Relaxed structures from a DFT study of the fcc Rh(111) / 3.6 B atoms per nm² / fcc Rh(111) junction

They can include metastable forms and reference structures, such as a clean host or a free molecule. Learned potentials proposed many of the starting structures, and made any amorphous part.

The stack (B2Rh90), relaxed in r2SCAN under constraints:
92
Lattice="8.0623 0 0 -4.0312 6.9822 0 0 0 33" pbc="T T F"
Rh 0 1.552 6.5
Rh 2.687 1.552 6.5
Rh 5.375 1.552 6.5
Rh -1.344 3.879 6.5
Rh 1.344 3.879 6.5
Rh 4.031 3.879 6.5
Rh -2.687 6.206 6.5
Rh 0 6.206 6.5
Rh 2.687 6.206 6.5
Rh 1.344 0.776 8.694
Rh 4.031 0.776 8.694
Rh 6.719 0.776 8.694
Rh 0 3.103 8.694
Rh 2.687 3.103 8.694
Rh 5.375 3.103 8.694
Rh -1.344 5.431 8.694
Rh 1.344 5.431 8.694
Rh 4.031 5.431 8.694
Rh 0 0 10.865
Rh 2.688 0.002 10.868
Rh 5.374 0 10.867
Rh 1.346 2.326 10.868
Rh 4.028 2.326 10.865
Rh 6.718 2.325 10.861
Rh 0.002 4.656 10.864
Rh 2.688 4.653 10.867
Rh 5.373 4.656 10.86
Rh -1.344 3.88 13.049
Rh -0.008 1.545 13.061
Rh 5.379 1.546 13.07
Rh 2.689 1.553 13.082
Rh 1.349 3.89 13.07
Rh 4.028 3.886 13.07
Rh -2.698 6.203 13.061
Rh 0.012 6.206 13.07
Rh 2.685 6.205 13.077
Rh 0.075 3.061 15.212
Rh 5.301 3.062 15.23
Rh -1.345 5.519 15.212
Rh 1.331 0.77 15.275
Rh 4.042 0.78 15.299
Rh 6.714 0.769 15.278
Rh 2.695 3.113 15.299
Rh 1.359 5.44 15.306
Rh 4.022 5.432 15.279
B -1.331 3.888 16.431
Rh 1.356 2.41 17.473
Rh 3.944 6.935 17.452
Rh -1.269 6.955 17.473
Rh 5.364 0.017 17.553
Rh 6.703 2.248 17.633
Rh 4.029 2.329 17.553
Rh 2.694 4.641 17.554
Rh 5.296 4.685 17.632
Rh 0.083 4.705 17.654
B 1.327 0.769 18.672
Rh 5.364 1.545 19.804
Rh -1.336 3.886 19.829
Rh 1.344 3.888 19.825
Rh 4.017 3.877 19.804
Rh 0.006 6.206 19.824
Rh 2.668 6.198 19.798
Rh -0.079 1.595 19.892
Rh 2.757 1.594 19.875
Rh -2.691 6.121 19.891
Rh 4.03 0.77 22.044
Rh 6.711 0.766 22.046
Rh 2.68 3.11 22.045
Rh 5.37 3.103 22.035
Rh 1.342 5.433 22.04
Rh 4.017 5.433 22.046
Rh 1.34 0.777 22.063
Rh 0.003 3.11 22.052
Rh -1.339 5.435 22.051
Rh 2.684 0 24.214
Rh 5.371 0 24.214
Rh 8.059 0 24.214
Rh 1.34 2.328 24.214
Rh 4.027 2.328 24.214
Rh 6.715 2.328 24.214
Rh -0.004 4.655 24.214
Rh 2.684 4.655 24.214
Rh 5.371 4.655 24.214
Rh -0.004 1.552 26.408
Rh 2.684 1.552 26.408
Rh 5.371 1.552 26.408
Rh -1.348 3.879 26.408
Rh 1.34 3.879 26.408
Rh 4.027 3.879 26.408
Rh -2.691 6.207 26.408
Rh -0.004 6.207 26.408
Rh 2.684 6.207 26.408

The stack (B2Rh90), relaxed in r2SCAN under constraints:
92
Lattice="8.0623 0 0 -4.0312 6.9822 0 0 0 33" pbc="T T F"
Rh 0 1.552 6.5
Rh 2.687 1.552 6.5
Rh 5.375 1.552 6.5
Rh -1.344 3.879 6.5
Rh 1.344 3.879 6.5
Rh 4.031 3.879 6.5
Rh -2.687 6.206 6.5
Rh 0 6.206 6.5
Rh 2.687 6.206 6.5
Rh 1.344 0.776 8.694
Rh 4.031 0.776 8.694
Rh 6.719 0.776 8.694
Rh 0 3.103 8.694
Rh 2.687 3.103 8.694
Rh 5.375 3.103 8.694
Rh -1.344 5.431 8.694
Rh 1.344 5.431 8.694
Rh 4.031 5.431 8.694
Rh -0.001 0 10.863
Rh 5.376 0 10.863
Rh -1.344 2.328 10.868
Rh 1.341 2.329 10.862
Rh 4.034 2.329 10.862
Rh -2.686 4.653 10.868
Rh -0.001 4.653 10.868
Rh 2.687 4.655 10.864
Rh -1.344 6.978 10.862
Rh 2.688 1.551 13.048
Rh 0.004 1.56 13.064
Rh 5.371 1.56 13.064
Rh -1.344 3.879 13.095
Rh 1.338 3.871 13.064
Rh 4.037 3.871 13.064
Rh -2.678 6.206 13.064
Rh -0.009 6.206 13.064
Rh 2.688 6.206 13.061
Rh 1.284 0.742 15.235
Rh 4.091 0.742 15.235
Rh 6.719 0.875 15.246
Rh 2.688 3.173 15.234
Rh 1.257 5.381 15.246
Rh 4.118 5.381 15.246
Rh -0.006 3.107 15.333
Rh 5.381 3.107 15.333
Rh -1.344 5.425 15.334
B 2.688 6.205 16.444
B 2.688 1.553 16.467
Rh -1.344 2.334 17.577
Rh -2.682 4.652 17.577
Rh -0.006 4.652 17.578
Rh 0.06 0.035 17.676
Rh 5.315 0.035 17.676
Rh 1.257 2.377 17.665
Rh 4.118 2.377 17.665
Rh 2.688 4.585 17.677
Rh -1.344 6.884 17.665
Rh -0.009 1.553 19.847
Rh 5.384 1.553 19.847
Rh -1.344 3.88 19.816
Rh 1.338 3.888 19.847
Rh 4.037 3.888 19.847
Rh -2.692 6.199 19.847
Rh 0.004 6.199 19.847
Rh 2.688 1.552 19.85
Rh 2.688 6.208 19.862
Rh 1.345 0.777 22.047
Rh 4.031 0.777 22.047
Rh 6.719 0.781 22.048
Rh -0.001 3.105 22.043
Rh 2.688 3.104 22.047
Rh 5.376 3.105 22.043
Rh -1.344 5.43 22.043
Rh 1.342 5.43 22.048
Rh 4.034 5.43 22.048
Rh 0 0.001 24.216
Rh 2.688 0.001 24.216
Rh 5.375 0.001 24.216
Rh -1.344 2.328 24.216
Rh 1.344 2.328 24.216
Rh 4.031 2.328 24.216
Rh -2.687 4.656 24.216
Rh 0 4.656 24.216
Rh 2.688 4.656 24.216
Rh 0 1.552 26.411
Rh 2.688 1.552 26.411
Rh 5.375 1.552 26.411
Rh -1.344 3.88 26.411
Rh 1.344 3.88 26.411
Rh 4.031 3.88 26.411
Rh -2.687 6.207 26.411
Rh 0 6.207 26.411
Rh 2.688 6.207 26.411

The stack (B2Rh90), relaxed in r2SCAN under constraints:
92
Lattice="8.0623 0 0 -4.0312 6.9822 0 0 0 33" pbc="T T F"
Rh 0 1.552 6.5
Rh 2.687 1.552 6.5
Rh 5.375 1.552 6.5
Rh -1.344 3.879 6.5
Rh 1.344 3.879 6.5
Rh 4.031 3.879 6.5
Rh -2.687 6.206 6.5
Rh 0 6.206 6.5
Rh 2.687 6.206 6.5
Rh 1.344 0.776 8.694
Rh 4.031 0.776 8.694
Rh 6.719 0.776 8.694
Rh 0 3.103 8.694
Rh 2.687 3.103 8.694
Rh 5.375 3.103 8.694
Rh -1.344 5.431 8.694
Rh 1.344 5.431 8.694
Rh 4.031 5.431 8.694
Rh 2.686 0.003 10.864
Rh 5.375 0.002 10.863
Rh 8.062 0 10.863
Rh 1.346 2.326 10.868
Rh 4.028 2.328 10.868
Rh 6.717 2.325 10.863
Rh 0.002 4.653 10.859
Rh 2.689 4.653 10.868
Rh 5.371 4.655 10.864
Rh -1.339 3.876 13.042
Rh 0.005 6.203 13.042
Rh -0.005 1.545 13.074
Rh 5.389 1.544 13.066
Rh 2.676 1.551 13.081
Rh 1.343 3.879 13.062
Rh 4.026 3.889 13.081
Rh -2.701 6.214 13.06
Rh 2.69 6.214 13.074
Rh 4.032 0.858 15.236
Rh 0.085 3.046 15.243
Rh 5.304 3.063 15.237
Rh 1.436 5.387 15.243
Rh -1.396 5.461 15.203
Rh 1.324 0.773 15.326
Rh 6.738 0.765 15.312
Rh 4.024 5.449 15.326
Rh 2.691 3.101 15.353
B -1.35 3.835 16.456
B 0.035 6.235 16.455
Rh 1.392 2.314 17.585
Rh 4.041 2.322 17.599
Rh 2.723 4.621 17.586
Rh -4.006 6.968 17.558
Rh 2.631 0.041 17.669
Rh 5.475 0.024 17.674
Rh 6.747 2.229 17.675
Rh 0.081 4.608 17.708
Rh 5.311 4.683 17.668
Rh 0.041 1.536 19.831
Rh 2.721 1.542 19.837
Rh 5.39 1.544 19.845
Rh 4.057 3.856 19.837
Rh -2.658 6.19 19.849
Rh 2.722 6.18 19.831
Rh -1.32 3.866 19.869
Rh 1.386 3.856 19.851
Rh 0.024 6.193 19.869
Rh 1.37 0.762 22.043
Rh 4.061 0.763 22.048
Rh 6.75 0.759 22.043
Rh 0.031 3.084 22.047
Rh 2.717 3.088 22.048
Rh 5.403 3.086 22.048
Rh 1.376 5.415 22.047
Rh 4.058 5.416 22.043
Rh -1.317 5.416 22.052
Rh -1.315 2.312 24.217
Rh 1.372 2.312 24.217
Rh 4.06 2.312 24.217
Rh -2.659 4.639 24.217
Rh 0.029 4.639 24.217
Rh 2.716 4.639 24.217
Rh -4.002 6.966 24.217
Rh -1.315 6.966 24.217
Rh 1.372 6.966 24.217
Rh 0.029 1.536 26.411
Rh 2.716 1.536 26.411
Rh 5.404 1.536 26.411
Rh -1.315 3.863 26.411
Rh 1.372 3.863 26.411
Rh 4.06 3.863 26.411
Rh -2.659 6.191 26.411
Rh 0.029 6.191 26.411
Rh 2.716 6.191 26.411

The stack (B2Rh90), relaxed in r2SCAN under constraints:
92
Lattice="8.0623 0 0 -4.0312 6.9822 0 0 0 33" pbc="T T F"
Rh 0 1.552 6.5
Rh 2.687 1.552 6.5
Rh 5.375 1.552 6.5
Rh -1.344 3.879 6.5
Rh 1.344 3.879 6.5
Rh 4.031 3.879 6.5
Rh -2.687 6.206 6.5
Rh 0 6.206 6.5
Rh 2.687 6.206 6.5
Rh 1.344 0.776 8.694
Rh 4.031 0.776 8.694
Rh 6.719 0.776 8.694
Rh 0 3.103 8.694
Rh 2.687 3.103 8.694
Rh 5.375 3.103 8.694
Rh -1.344 5.431 8.694
Rh 1.344 5.431 8.694
Rh 4.031 5.431 8.694
Rh 0 0.001 10.855
Rh 2.688 0.001 10.855
Rh -1.342 2.329 10.862
Rh 1.344 2.329 10.86
Rh 4.029 2.329 10.862
Rh -2.687 4.654 10.855
Rh 0.001 4.655 10.86
Rh 2.686 4.655 10.86
Rh 1.344 6.98 10.861
Rh 0.009 1.552 13.065
Rh 2.679 1.552 13.065
Rh 5.375 1.55 13.065
Rh -1.337 3.884 13.064
Rh 1.344 3.878 13.103
Rh 4.025 3.884 13.064
Rh -2.687 6.205 13.051
Rh -0.003 6.196 13.064
Rh 2.69 6.196 13.064
Rh 2.748 0.034 15.246
Rh 8.002 0.034 15.246
Rh 5.375 4.585 15.246
Rh -1.256 2.377 15.259
Rh 3.944 2.377 15.259
Rh 1.344 6.883 15.259
Rh 1.344 2.332 15.351
Rh 0.006 4.652 15.351
Rh 2.682 4.652 15.351
B 5.375 1.553 16.449
B -2.687 6.204 16.471
Rh 0.007 3.106 17.583
Rh 2.681 3.106 17.583
Rh 1.344 5.423 17.582
Rh 3.971 0.741 17.68
Rh 6.779 0.741 17.681
Rh 1.344 0.874 17.669
Rh 5.375 3.173 17.681
Rh -1.257 5.38 17.67
Rh 3.944 5.38 17.669
Rh 1.344 3.878 19.822
Rh -0.004 1.559 19.851
Rh 2.692 1.559 19.851
Rh 5.375 1.55 19.867
Rh -1.338 3.871 19.852
Rh 4.026 3.871 19.852
Rh -2.687 6.206 19.856
Rh 0.009 6.205 19.851
Rh 2.678 6.205 19.851
Rh 1.344 2.327 22.047
Rh 0.001 4.652 22.047
Rh 2.686 4.652 22.047
Rh -1.341 2.327 22.052
Rh 4.029 2.327 22.052
Rh 5.375 4.653 22.052
Rh -4.031 6.981 22.053
Rh -1.344 6.981 22.053
Rh 1.344 6.977 22.052
Rh 1.344 0.775 24.221
Rh 4.031 0.775 24.221
Rh 6.719 0.775 24.221
Rh 0 3.102 24.221
Rh 2.687 3.102 24.221
Rh 5.375 3.102 24.221
Rh -1.344 5.43 24.221
Rh 1.344 5.43 24.221
Rh 4.031 5.43 24.221
Rh 0 1.551 26.416
Rh 2.688 1.551 26.416
Rh 5.375 1.551 26.416
Rh -1.344 3.878 26.416
Rh 1.344 3.878 26.416
Rh 4.031 3.878 26.416
Rh -2.687 6.205 26.416
Rh 0 6.205 26.416
Rh 2.687 6.205 26.416

The stack (B2Rh90), relaxed in r2SCAN under constraints:
92
Lattice="8.0623 0 0 -4.0312 6.9822 0 0 0 33" pbc="T T F"
Rh 0 1.552 6.5
Rh 2.687 1.552 6.5
Rh 5.375 1.552 6.5
Rh -1.344 3.879 6.5
Rh 1.344 3.879 6.5
Rh 4.031 3.879 6.5
Rh -2.687 6.206 6.5
Rh 0 6.206 6.5
Rh 2.687 6.206 6.5
Rh 1.344 0.776 8.694
Rh 4.031 0.776 8.694
Rh 6.719 0.776 8.694
Rh 0 3.103 8.694
Rh 2.687 3.103 8.694
Rh 5.375 3.103 8.694
Rh -1.344 5.431 8.694
Rh 1.344 5.431 8.694
Rh 4.031 5.431 8.694
Rh 5.377 0 10.856
Rh -1.344 2.328 10.867
Rh 1.342 2.328 10.861
Rh 4.032 2.33 10.856
Rh 0 4.653 10.861
Rh 2.688 4.656 10.855
Rh 5.373 4.655 10.859
Rh -1.346 6.981 10.857
Rh 4.03 6.981 10.858
Rh 2.693 1.554 13.044
Rh 0.007 6.208 13.043
Rh -0.006 1.542 13.086
Rh 5.377 1.551 13.063
Rh -1.354 3.876 13.086
Rh 1.356 3.885 13.067
Rh 4.028 3.885 13.076
Rh -2.702 6.197 13.06
Rh 2.692 6.199 13.076
Rh 0.002 4.575 15.25
Rh -1.395 6.953 15.211
Rh 5.47 0.045 15.256
Rh 1.275 2.369 15.251
Rh 4.118 2.386 15.256
Rh 2.708 4.667 15.328
Rh 5.358 4.659 15.343
Rh 4.027 6.966 15.343
Rh -1.337 2.332 15.372
B 2.684 1.593 16.461
B 0.034 6.183 16.46
Rh 6.756 0.81 17.591
Rh 0.012 3.109 17.606
Rh 5.424 3.118 17.591
Rh 4.057 5.445 17.563
Rh 1.281 0.748 17.674
Rh 4.116 0.824 17.715
Rh 2.717 3.202 17.678
Rh -1.399 5.39 17.674
Rh 1.445 5.407 17.677
Rh 0.027 1.576 19.843
Rh -1.309 3.89 19.843
Rh 1.361 3.888 19.849
Rh 4.072 3.895 19.836
Rh 2.722 6.233 19.836
Rh 2.713 1.565 19.874
Rh 5.419 1.576 19.857
Rh -2.657 6.223 19.855
Rh 0.025 6.221 19.874
Rh 0.028 0.014 22.048
Rh -2.66 4.669 22.047
Rh 2.72 4.672 22.049
Rh 2.715 0.014 22.058
Rh 5.408 0.016 22.053
Rh -1.313 2.343 22.052
Rh 1.373 2.345 22.053
Rh 4.063 2.347 22.053
Rh 0.031 4.668 22.053
Rh 1.374 0.792 24.222
Rh 4.061 0.792 24.222
Rh 6.748 0.792 24.222
Rh 0.03 3.12 24.222
Rh 2.717 3.12 24.222
Rh 5.405 3.12 24.222
Rh -1.314 5.447 24.222
Rh 1.374 5.447 24.222
Rh 4.061 5.447 24.222
Rh 0.03 1.568 26.417
Rh 2.717 1.568 26.417
Rh 5.405 1.568 26.417
Rh -1.314 3.896 26.417
Rh 1.374 3.896 26.417
Rh 4.061 3.896 26.417
Rh -2.658 6.223 26.417
Rh 0.03 6.223 26.417
Rh 2.717 6.223 26.417

The stack (B2Rh90), relaxed in r2SCAN under constraints:
92
Lattice="8.0623 0 0 -4.0312 6.9822 0 0 0 33" pbc="T T F"
Rh 0 1.552 6.5
Rh 2.687 1.552 6.5
Rh 5.375 1.552 6.5
Rh -1.344 3.879 6.5
Rh 1.344 3.879 6.5
Rh 4.031 3.879 6.5
Rh -2.687 6.206 6.5
Rh 0 6.206 6.5
Rh 2.687 6.206 6.5
Rh 1.344 0.776 8.694
Rh 4.031 0.776 8.694
Rh 6.719 0.776 8.694
Rh 0 3.103 8.694
Rh 2.687 3.103 8.694
Rh 5.375 3.103 8.694
Rh -1.344 5.431 8.694
Rh 1.344 5.431 8.694
Rh 4.031 5.431 8.694
Rh 0 0.002 10.86
Rh 2.687 0.002 10.86
Rh 5.375 0.001 10.868
Rh -1.342 2.326 10.856
Rh 1.344 2.328 10.855
Rh 4.03 2.326 10.856
Rh -2.687 4.658 10.856
Rh 0.002 4.656 10.86
Rh 2.686 4.656 10.86
Rh -1.343 3.872 13.044
Rh 4.03 3.872 13.044
Rh 5.375 1.548 13.063
Rh 0.008 1.55 13.076
Rh 2.679 1.55 13.076
Rh 1.344 3.865 13.067
Rh -2.687 6.221 13.059
Rh -0.004 6.214 13.086
Rh 2.691 6.214 13.086
Rh -2.687 4.714 15.209
Rh 0.011 0.011 15.342
Rh 2.676 0.011 15.342
Rh 4.023 2.222 15.254
Rh 6.726 2.222 15.254
Rh 1.344 2.303 15.326
Rh 0.071 4.692 15.252
Rh 2.616 4.692 15.252
Rh 1.344 6.973 15.372
B -1.31 3.859 16.46
B 3.997 3.86 16.46
Rh 1.344 0.746 17.549
Rh 4.042 0.725 17.578
Rh 6.707 0.725 17.578
Rh 1.344 5.416 17.595
Rh 0.071 3.027 17.668
Rh 2.616 3.027 17.668
Rh 5.375 3.005 17.711
Rh -1.336 5.497 17.666
Rh 4.023 5.497 17.666
Rh -0.004 1.504 19.834
Rh 2.691 1.504 19.834
Rh 0.008 6.169 19.844
Rh 2.679 6.169 19.844
Rh 5.375 1.498 19.861
Rh -1.343 3.847 19.876
Rh 4.03 3.847 19.876
Rh 1.344 3.854 19.853
Rh -2.688 6.171 19.857
Rh 1.344 0.736 22.052
Rh 4.031 0.735 22.06
Rh 6.718 0.735 22.06
Rh 0.002 3.063 22.06
Rh 2.686 3.063 22.06
Rh 5.375 3.061 22.064
Rh -1.342 5.393 22.064
Rh 1.344 5.391 22.065
Rh 4.03 5.393 22.064
Rh 1.344 2.289 24.226
Rh 4.031 2.289 24.226
Rh 6.719 2.289 24.226
Rh 0 4.616 24.226
Rh 2.688 4.616 24.226
Rh 5.375 4.616 24.226
Rh -1.344 6.943 24.226
Rh 1.344 6.943 24.226
Rh 4.031 6.943 24.226
Rh 0 1.513 26.42
Rh 2.688 1.513 26.42
Rh 5.375 1.513 26.42
Rh -1.344 3.84 26.42
Rh 1.344 3.84 26.42
Rh 4.031 3.84 26.42
Rh -2.687 6.168 26.42
Rh 0 6.168 26.42
Rh 2.688 6.168 26.42

The stack (B2Rh90), relaxed in r2SCAN under constraints:
92
Lattice="8.0623 0 0 -4.0312 6.9822 0 0 0 33" pbc="T T F"
Rh 0 1.552 6.5
Rh 2.687 1.552 6.5
Rh 5.375 1.552 6.5
Rh -1.344 3.879 6.5
Rh 1.344 3.879 6.5
Rh 4.031 3.879 6.5
Rh -2.687 6.206 6.5
Rh 0 6.206 6.5
Rh 2.687 6.206 6.5
Rh 1.344 0.776 8.694
Rh 4.031 0.776 8.694
Rh 6.719 0.776 8.694
Rh 0 3.103 8.694
Rh 2.687 3.103 8.694
Rh 5.375 3.103 8.694
Rh -1.344 5.431 8.694
Rh 1.344 5.431 8.694
Rh 4.031 5.431 8.694
Rh 0.016 0.007 10.835
Rh 2.675 0.007 10.837
Rh 1.346 2.309 10.835
Rh 5.376 0.006 10.854
Rh -1.341 2.326 10.877
Rh 4.03 2.328 10.871
Rh -0.005 4.65 10.854
Rh 2.692 4.652 10.853
Rh 5.373 4.656 10.87
Rh 1.337 3.79 13.031
Rh -0.061 6.24 13.031
Rh 2.76 6.255 13.032
Rh -0.008 1.555 13.134
Rh 2.692 1.56 13.101
Rh 5.368 1.577 13.104
Rh -1.371 3.871 13.102
Rh 4.039 3.874 13.111
Rh -2.694 6.197 13.101
B 1.378 5.408 14.242
Rh 2.588 0.056 15.297
Rh 0.002 0.01 15.399
Rh 5.417 0.107 15.387
Rh 1.336 2.321 15.399
Rh 4.013 2.344 15.352
Rh 6.71 2.332 15.375
Rh -0.074 4.565 15.388
Rh 5.351 4.662 15.352
Rh 2.771 4.607 15.464
B -0.059 6.24 16.558
Rh 1.316 0.789 17.632
Rh 6.727 0.794 17.636
Rh -0.014 3.084 17.635
Rh 2.652 3.099 17.622
Rh 5.367 3.107 17.586
Rh 4.016 5.461 17.622
Rh 4.011 0.895 17.719
Rh -1.458 5.386 17.718
Rh 1.4 5.396 17.719
Rh -0.017 1.559 19.849
Rh 4.018 3.884 19.831
Rh 2.662 1.56 19.857
Rh 5.371 1.56 19.854
Rh -1.356 3.874 19.854
Rh 1.322 3.878 19.857
Rh -2.71 6.219 19.857
Rh -0.018 6.215 19.878
Rh 2.676 6.221 19.857
Rh 2.671 0.006 22.062
Rh 5.361 0.007 22.06
Rh 8.047 0.004 22.059
Rh 1.33 2.333 22.058
Rh 4.016 2.335 22.055
Rh 6.703 2.332 22.056
Rh -0.016 4.657 22.059
Rh 2.675 4.659 22.054
Rh 5.357 4.659 22.055
Rh 1.328 0.782 24.229
Rh 4.015 0.782 24.229
Rh 6.702 0.782 24.229
Rh -0.016 3.109 24.229
Rh 2.671 3.109 24.229
Rh 5.359 3.109 24.229
Rh -1.36 5.437 24.229
Rh 1.328 5.437 24.229
Rh 4.015 5.437 24.229
Rh -0.016 1.558 26.423
Rh 2.671 1.558 26.423
Rh 5.359 1.558 26.423
Rh -1.36 3.885 26.423
Rh 1.328 3.885 26.423
Rh 4.015 3.885 26.423
Rh -2.704 6.213 26.423
Rh -0.016 6.213 26.423
Rh 2.671 6.213 26.423

The stack (B2Rh90), relaxed in r2SCAN under constraints:
92
Lattice="8.0623 0 0 -4.0312 6.9822 0 0 0 33" pbc="T T F"
Rh 0 1.552 6.5
Rh 2.687 1.552 6.5
Rh 5.375 1.552 6.5
Rh -1.344 3.879 6.5
Rh 1.344 3.879 6.5
Rh 4.031 3.879 6.5
Rh -2.687 6.206 6.5
Rh 0 6.206 6.5
Rh 2.687 6.206 6.5
Rh 1.344 0.776 8.694
Rh 4.031 0.776 8.694
Rh 6.719 0.776 8.694
Rh 0 3.103 8.694
Rh 2.687 3.103 8.694
Rh 5.375 3.103 8.694
Rh -1.344 5.431 8.694
Rh 1.344 5.431 8.694
Rh 4.031 5.431 8.694
Rh 0.013 0.007 10.836
Rh 2.672 0.006 10.835
Rh 1.342 2.309 10.835
Rh 5.374 0.006 10.854
Rh -1.342 2.328 10.872
Rh 4.029 2.326 10.877
Rh -2.686 4.656 10.871
Rh -0.005 4.652 10.853
Rh 2.693 4.65 10.854
Rh 1.35 3.79 13.031
Rh 2.75 6.242 13.03
Rh -0.073 6.255 13.032
Rh -0.005 1.56 13.102
Rh 2.695 1.555 13.134
Rh 5.381 1.578 13.105
Rh -1.353 3.874 13.111
Rh 4.058 3.871 13.103
Rh -2.682 6.198 13.101
B 1.311 5.409 14.239
Rh 0.099 0.055 15.298
Rh 2.685 0.009 15.399
Rh 5.331 0.108 15.386
Rh -1.326 2.344 15.353
Rh 1.352 2.32 15.399
Rh 4.039 2.331 15.377
Rh 2.761 4.563 15.387
Rh -2.664 4.661 15.352
Rh -0.083 4.606 15.459
B 2.743 6.239 16.557
Rh 1.369 0.788 17.62
Rh 4.021 0.793 17.625
Rh 0.034 3.098 17.609
Rh 2.7 3.084 17.624
Rh 5.382 3.106 17.573
Rh -1.33 5.46 17.609
Rh 6.737 0.894 17.71
Rh 1.285 5.395 17.71
Rh 4.145 5.385 17.709
Rh 2.702 1.558 19.847
Rh -1.332 3.883 19.826
Rh 0.023 1.562 19.857
Rh 5.377 1.563 19.854
Rh 1.362 3.877 19.857
Rh 4.044 3.873 19.854
Rh -2.665 6.218 19.858
Rh 0.009 6.221 19.857
Rh 2.704 6.214 19.877
Rh 1.358 0.781 22.066
Rh 4.045 0.781 22.067
Rh 6.732 0.783 22.065
Rh 0.015 3.109 22.06
Rh 2.702 3.108 22.066
Rh 5.389 3.108 22.059
Rh -1.329 5.436 22.06
Rh 1.357 5.435 22.065
Rh 4.047 5.435 22.065
Rh 0.015 0.006 24.228
Rh 2.702 0.006 24.228
Rh 5.389 0.006 24.228
Rh -1.329 2.333 24.228
Rh 1.358 2.333 24.228
Rh 4.046 2.333 24.228
Rh -2.673 4.661 24.228
Rh 0.015 4.661 24.228
Rh 2.702 4.661 24.228
Rh 0.015 1.557 26.423
Rh 2.702 1.557 26.423
Rh 5.389 1.557 26.423
Rh -1.329 3.885 26.423
Rh 1.358 3.885 26.423
Rh 4.046 3.885 26.423
Rh -2.673 6.212 26.423
Rh 0.015 6.212 26.423
Rh 2.702 6.212 26.423

The stack (B2Rh90), relaxed in r2SCAN under constraints:
92
Lattice="8.0623 0 0 -4.0312 6.9822 0 0 0 33" pbc="T T F"
Rh 0 1.552 6.5
Rh 2.687 1.552 6.5
Rh 5.375 1.552 6.5
Rh -1.344 3.879 6.5
Rh 1.344 3.879 6.5
Rh 4.031 3.879 6.5
Rh -2.687 6.206 6.5
Rh 0 6.206 6.5
Rh 2.687 6.206 6.5
Rh 1.344 0.776 8.694
Rh 4.031 0.776 8.694
Rh 6.719 0.776 8.694
Rh 0 3.103 8.694
Rh 2.687 3.103 8.694
Rh 5.375 3.103 8.694
Rh -1.344 5.431 8.694
Rh 1.344 5.431 8.694
Rh 4.031 5.431 8.694
Rh 0 0 10.849
Rh 0 4.655 10.845
Rh 2.687 0.003 10.871
Rh 5.375 0.003 10.871
Rh 1.346 2.326 10.871
Rh 4.031 2.328 10.877
Rh 6.716 2.326 10.871
Rh 2.69 4.654 10.871
Rh 5.372 4.654 10.871
Rh -1.333 3.885 13.037
Rh 1.333 3.885 13.037
Rh 0 6.194 13.038
Rh 0 1.537 13.053
Rh 2.679 1.547 13.082
Rh 5.384 1.547 13.082
Rh 4.031 3.891 13.082
Rh -2.701 6.215 13.054
Rh 2.701 6.215 13.054
Rh 4.031 0.728 15.267
Rh 1.331 0.769 15.338
Rh 6.731 0.769 15.338
Rh 0 3.033 15.261
Rh 2.645 3.127 15.267
Rh 5.417 3.127 15.267
Rh 4.031 5.446 15.34
Rh -1.408 5.466 15.262
Rh 1.408 5.466 15.262
B 4.031 2.329 16.547
B 0 4.658 16.515
Rh 0 1.55 17.604
Rh -2.692 6.212 17.604
Rh 2.692 6.212 17.604
Rh 2.591 1.5 17.707
Rh 5.471 1.5 17.707
Rh -1.408 3.845 17.718
Rh 1.408 3.845 17.718
Rh 4.031 3.991 17.707
Rh 0 6.283 17.718
Rh 0 0.003 19.845
Rh -1.333 2.329 19.881
Rh 1.333 2.329 19.881
Rh 4.031 2.33 19.881
Rh -2.683 4.667 19.881
Rh 0 4.657 19.9
Rh 2.683 4.667 19.881
Rh -1.351 6.976 19.881
Rh 1.35 6.976 19.881
Rh 1.343 0.776 22.077
Rh 4.031 0.777 22.081
Rh 6.72 0.776 22.077
Rh 0 3.1 22.084
Rh 2.688 3.105 22.081
Rh 5.374 3.105 22.081
Rh -1.347 5.434 22.084
Rh 1.347 5.434 22.084
Rh 4.031 5.433 22.077
Rh 0 1.554 24.251
Rh 2.687 1.554 24.251
Rh 5.375 1.554 24.251
Rh -1.344 3.881 24.251
Rh 1.344 3.881 24.251
Rh 4.031 3.881 24.251
Rh -2.687 6.209 24.251
Rh 0 6.209 24.251
Rh 2.687 6.209 24.251
Rh 0 0.002 26.445
Rh 2.687 0.002 26.445
Rh 5.375 0.002 26.445
Rh -1.344 2.33 26.445
Rh 1.344 2.33 26.445
Rh 4.031 2.33 26.445
Rh -2.687 4.657 26.445
Rh 0 4.657 26.445
Rh 2.687 4.657 26.445
